Relaxed structures from a DFT study of Ta(CH2)(CH3)2Cl2 adsorbed on N-terminated ε-TaN(10-11)

They can include metastable forms and reference structures, such as a clean host or a free molecule. Learned potentials proposed many of the starting structures, and made any amorphous part.

A slab (C3Cl2H8N48Ta49), relaxed in rev-vdW-DF2 with the first 56 atoms held:
110
Lattice="10.7408 0 0 0 10.4199 0 0 0 27.5" pbc="T T F"
N 3.712 1.023 6
N 9.083 3.628 6
N 3.712 6.233 6
N 9.083 8.838 6
Ta 5.541 0 6.553
Ta 0.17 2.605 6.553
Ta 5.541 5.21 6.553
Ta 0.17 7.815 6.553
Ta 2.224 0 6.961
N 7.594 0.559 6.961
Ta 7.594 2.605 6.961
N 2.224 3.164 6.961
Ta 2.224 5.21 6.961
N 7.594 5.769 6.961
Ta 7.594 7.815 6.961
N 2.224 8.374 6.961
Ta 9.648 0 7.369
Ta 4.277 2.605 7.369
Ta 9.648 5.21 7.369
Ta 4.277 7.815 7.369
N 0.735 1.023 7.922
N 6.106 3.628 7.922
N 0.735 6.233 7.922
N 6.106 8.838 7.922
N 5.292 1.023 8.447
N 10.662 3.628 8.447
N 5.292 6.233 8.447
N 10.662 8.838 8.447
Ta 7.12 0 9
Ta 1.75 2.605 9
Ta 7.12 5.21 9
Ta 1.75 7.815 9
Ta 3.803 0 9.408
N 9.174 0.559 9.408
Ta 9.174 2.605 9.408
N 3.803 3.164 9.408
Ta 3.803 5.21 9.408
N 9.174 5.769 9.408
Ta 9.174 7.815 9.408
N 3.803 8.374 9.408
Ta 0.486 0 9.816
Ta 5.857 2.605 9.816
Ta 0.486 5.21 9.816
Ta 5.857 7.815 9.816
N 2.315 1.023 10.369
N 7.685 3.628 10.369
N 2.315 6.233 10.369
N 7.685 8.838 10.369
N 6.872 1.023 10.894
N 1.501 3.628 10.894
N 6.872 6.233 10.894
N 1.501 8.838 10.894
Ta 8.7 0 11.447
Ta 3.33 2.605 11.447
Ta 8.7 5.21 11.447
Ta 3.33 7.815 11.447
N 0.011 0.549 11.842
Ta 5.383 5.204 11.848
Ta 0.027 7.794 11.848
Ta 0.006 2.597 11.857
N 5.378 3.166 11.864
N 0.018 5.754 11.859
N 5.377 8.364 11.851
Ta 5.398 10.405 11.865
Ta 7.424 2.614 12.284
Ta 2.067 5.211 12.264
Ta 7.437 7.808 12.258
Ta 2.08 10.415 12.262
N 3.916 1.026 12.816
N 9.258 3.636 12.806
N 3.892 6.234 12.792
N 9.275 8.824 12.781
N 8.438 0.987 13.349
N 8.423 6.218 13.308
N 3.018 3.599 13.374
N 3.052 8.831 13.364
Ta 4.926 2.633 13.934
Ta 10.347 5.213 13.931
Ta 4.962 7.805 13.928
Ta 10.353 10.415 13.904
Ta 1.446 2.573 14.231
N 1.607 0.577 14.262
N 6.962 3.245 14.3
Ta 6.884 5.244 14.251
N 1.619 5.792 14.322
Ta 1.499 7.809 14.268
N 7.006 8.344 14.32
Ta 6.94 10.333 14.26
Ta 9.095 2.604 14.643
Ta 3.672 5.257 14.633
Ta 9.104 7.831 14.585
Ta 3.667 0.021 14.654
N 5.39 6.191 15.137
N 5.463 0.959 15.202
N 10.727 3.569 15.166
N 0.004 8.794 15.15
C 4.221 3.507 16.073
H 3.163 3.338 16.376
Cl 8.035 1.183 16.524
H 4.614 4.409 16.596
Ta 5.449 1.925 16.935
Cl 3.138 0.639 17.017
H 7.008 4.316 17.027
C 6.623 3.579 17.756
H 7.488 3.226 18.34
H 5.955 4.128 18.447
H 5.396 10.193 18.685
C 5.5 0.863 18.825
H 6.482 1.061 19.29
H 4.712 1.182 19.526

A slab (C3Cl2H8N48Ta49), relaxed in rev-vdW-DF2 with the first 56 atoms held:
110
Lattice="10.7408 0 0 0 10.4199 0 0 0 27.5" pbc="T T F"
N 3.712 1.023 6
N 9.083 3.628 6
N 3.712 6.233 6
N 9.083 8.838 6
Ta 5.541 0 6.553
Ta 0.17 2.605 6.553
Ta 5.541 5.21 6.553
Ta 0.17 7.815 6.553
Ta 2.224 0 6.961
N 7.594 0.559 6.961
Ta 7.594 2.605 6.961
N 2.224 3.164 6.961
Ta 2.224 5.21 6.961
N 7.594 5.769 6.961
Ta 7.594 7.815 6.961
N 2.224 8.374 6.961
Ta 9.648 0 7.369
Ta 4.277 2.605 7.369
Ta 9.648 5.21 7.369
Ta 4.277 7.815 7.369
N 0.735 1.023 7.922
N 6.106 3.628 7.922
N 0.735 6.233 7.922
N 6.106 8.838 7.922
N 5.292 1.023 8.447
N 10.662 3.628 8.447
N 5.292 6.233 8.447
N 10.662 8.838 8.447
Ta 7.12 0 9
Ta 1.75 2.605 9
Ta 7.12 5.21 9
Ta 1.75 7.815 9
Ta 3.803 0 9.408
N 9.174 0.559 9.408
Ta 9.174 2.605 9.408
N 3.803 3.164 9.408
Ta 3.803 5.21 9.408
N 9.174 5.769 9.408
Ta 9.174 7.815 9.408
N 3.803 8.374 9.408
Ta 0.486 0 9.816
Ta 5.857 2.605 9.816
Ta 0.486 5.21 9.816
Ta 5.857 7.815 9.816
N 2.315 1.023 10.369
N 7.685 3.628 10.369
N 2.315 6.233 10.369
N 7.685 8.838 10.369
N 6.872 1.023 10.894
N 1.501 3.628 10.894
N 6.872 6.233 10.894
N 1.501 8.838 10.894
Ta 8.7 0 11.447
Ta 3.33 2.605 11.447
Ta 8.7 5.21 11.447
Ta 3.33 7.815 11.447
N 0.004 0.544 11.849
Ta 0.012 7.809 11.849
Ta 5.395 10.402 11.849
Ta 0.025 2.588 11.86
N 5.379 3.154 11.852
Ta 5.379 5.198 11.855
N 0.007 5.772 11.863
N 5.387 8.361 11.859
Ta 7.451 2.602 12.267
Ta 2.055 5.222 12.28
Ta 7.437 7.816 12.264
Ta 2.065 10.41 12.255
N 3.901 1.013 12.787
N 9.289 3.633 12.815
N 3.895 6.239 12.805
N 9.26 8.835 12.793
N 3.053 8.825 13.31
N 8.423 1.017 13.37
N 3.049 3.599 13.353
N 8.389 6.201 13.373
Ta 4.971 2.611 13.922
Ta 10.313 5.232 13.939
Ta 4.979 7.82 13.931
Ta 10.331 10.407 13.926
Ta 1.538 2.516 14.221
Ta 6.821 5.179 14.234
Ta 1.514 7.853 14.25
N 1.628 0.522 14.314
N 6.98 3.184 14.268
N 1.601 5.854 14.296
N 6.99 8.398 14.321
Ta 6.861 10.415 14.265
Ta 3.723 0.024 14.588
Ta 3.718 5.23 14.645
Ta 9.041 7.853 14.636
Ta 9.057 2.624 14.662
N 5.373 0.975 15.149
N 0.014 8.793 15.136
N 0.124 3.574 15.203
N 5.361 6.18 15.164
C 9.64 6.075 16.03
H 2.962 3.654 16.064
H 8.615 5.789 16.354
H 9.936 7.007 16.56
H 2.893 5.417 16.696
C 2.469 4.384 16.78
Cl 8.578 3.086 17.021
Ta 0.208 4.55 16.981
H 1.358 7.182 17.125
H 2.878 4.021 17.738
C 1.027 6.414 17.846
H 0.212 6.861 18.446
H 1.866 6.214 18.531
Cl 0.249 3.568 19.079
